Relaxed crystal structures

La6TaO12 (R-3), relaxed in r2SCAN+rVV10:
{"group": "R-3", "cell": {"a": 10.297, "c": 9.884}, "sites": [["La", "18f", 0.0528, 0.2603, 0.6537], ["Ta", "3a", 0, 0, 0], ["O", "18f", 0.0395, 0.2274, 0.404], ["O", "18f", 0.0413, 0.1838, 0.8932]]}

Sc6Sn2O (Fm-3m), relaxed in r2SCAN+rVV10:
{"group": "Fm-3m", "cell": {"a": 8.926}, "sites": [["Sc", "24e", 0.2515, 0, 0], ["Sn", "8c", 0.25, 0.25, 0.25], ["O", "4a", 0, 0, 0]]}

La3Co2Sn7 (Cmmm), relaxed in PBEsol:
{"group": "Cmmm", "cell": {"a": 4.572, "b": 27.376, "c": 4.567}, "sites": [["La", "2a", 0, 0, 0], ["La", "4j", 0, 0.3158, 0.5], ["Co", "4i", 0, 0.1274, 0], ["Sn", "2c", 0.5, 0, 0.5], ["Sn", "4i", 0, 0.2175, 0], ["Sn", "4i", 0, 0.4096, 0], ["Sn", "4j", 0, 0.0902, 0.5]]}

LaSn2 (Cmcm), relaxed in r2SCAN+rVV10:
{"group": "Cmcm", "cell": {"a": 4.571, "b": 17.643, "c": 4.418}, "sites": [["La", "4c", 0, 0.1028, 0.25], ["Sn", "4c", 0, 0.4454, 0.25], ["Sn", "4c", 0, 0.7447, 0.25]]}
